Relaxed structures: Fm-3m NiSi2(111) on P63/mmc Hf(0001)

3 cells of NiSi2(111) on 4 of Hf(0001), with [11-2] along [11-20]; the film is strained by −3.3% and −3.3% in the plane and +2.9% along its normal. The learned potential PET-MAD placed the film on the substrate, for up to three pairs of terminations. DFT then relaxed up to 6 Å on each side of the interface, with the rest of the substrate held and the rest of the film rigid, and the same atoms of each slab alone.

The strained slab of Fm-3m NiSi2(111) alone (12 Ni and 24 Si atoms), relaxed in r2SCAN+rVV10:
36
Lattice="6.3655 0 0 -3.1827 5.5126 0 0 0 25.6" pbc="T T F"
Si 1.056 1.829 7.327
Si 4.239 3.667 7.327
Si 1.056 5.504 7.327
Ni 3.177 1.828 8.088
Ni -0.006 3.665 8.088
Ni 3.177 5.503 8.088
Si 5.299 1.828 8.845
Si 2.116 3.665 8.845
Si -1.067 5.503 8.845
Si 3.177 1.827 10.374
Si -0.006 3.665 10.374
Si 3.177 5.502 10.374
Ni 5.297 1.825 11.215
Ni 2.114 3.662 11.215
Ni -1.069 5.5 11.215
Si 1.053 1.824 12.039
Si 4.236 3.661 12.039
Si 1.053 5.499 12.039
Si 5.298 1.826 13.546
Si 2.115 3.663 13.546
Si -1.068 5.501 13.546
Ni 1.052 1.826 14.365
Ni 4.235 3.664 14.365
Ni 1.052 5.501 14.365
Si 3.175 1.826 15.221
Si -0.008 3.663 15.221
Si 3.175 5.501 15.221
Si 1.054 1.83 16.739
Si 4.237 3.668 16.739
Si 1.054 5.505 16.739
Ni 3.175 1.831 17.521
Ni -0.008 3.668 17.521
Ni 3.175 5.506 17.521
Si 5.298 1.832 18.333
Si 2.115 3.669 18.333
Si -1.068 5.507 18.333
